Relaxed point defects in Ti5AlGe2 (Cmcm)

Each is one defect in a periodic cell, named by the atoms that it adds and removes. Nearby atoms may have rearranged, and its site needn't be the most stable one. Unless it was free, the lattice is the bulk crystal's, which may come from another functional.

One interstitial He atom (Al2Ge4HeTi10), relaxed in r2SCAN with the lattice free:
17
Lattice="0 -0.0003 -5.2661 0 -7.6162 -0.0004 -6.6352 -11.4242 -0.0005" pbc="T T T"
Ti -4.888 -12.438 -3.991
Ge -4.101 -9.966 -3.99
Ti -1.758 -8.63 -3.991
Ge -2.545 -6.158 -3.99
Ti -0.006 -5.731 -3.989
Al -0.006 -3.027 -3.991
He -0.006 -0.053 -3.991
Ti -2.27 -11.441 -2.672
Ti -4.376 -7.633 -2.671
Ge -4.096 -12.913 -1.358
Ti -4.932 -10.457 -1.357
Ge -2.551 -9.105 -1.358
Ti -1.715 -6.649 -1.357
Al -0.006 -4.601 -1.356
Ti -0.006 -1.865 -1.357
Ti -2.271 -11.44 -0.043
Ti -4.376 -7.632 -0.043
